Relaxed surfaces of Ta4C3S2 (P3m1)

Miller indices refer to the conventional cell with roughly a = 3.2 Å, c = 28.1 Å. A slab's termination, or an adsorbate's site, needn't be the most stable one. Unless it was free, the lattice is the bulk crystal's, which may come from another functional.

A (0001) slab (6 C, 4 S and 8 Ta atoms, net moment 0.5 μB), relaxed in r2SCAN with the first 11 atoms held:
18
Lattice="3.2046 0 0 -1.6023 2.7753 0 0 0 39.8352" pbc="T T F"
C 0 0 12.884
Ta 1.602 0.925 14.197
C 0 1.85 15.433
Ta 0 0 16.704
C 1.602 0.925 17.998
Ta 0 1.85 19.258
C 0 0 20.528
Ta 1.602 0.925 21.854
C 0 1.85 23.093
Ta 0 0 24.3
S 1.602 0.925 25.929
S 1.602 0.925 7.446
Ta 0 0 9.085
C 1.602 0.925 10.358
Ta 0 1.85 11.56
S 0 1.85 29.187
Ta 1.602 0.925 30.781
S 0 1.85 32.374
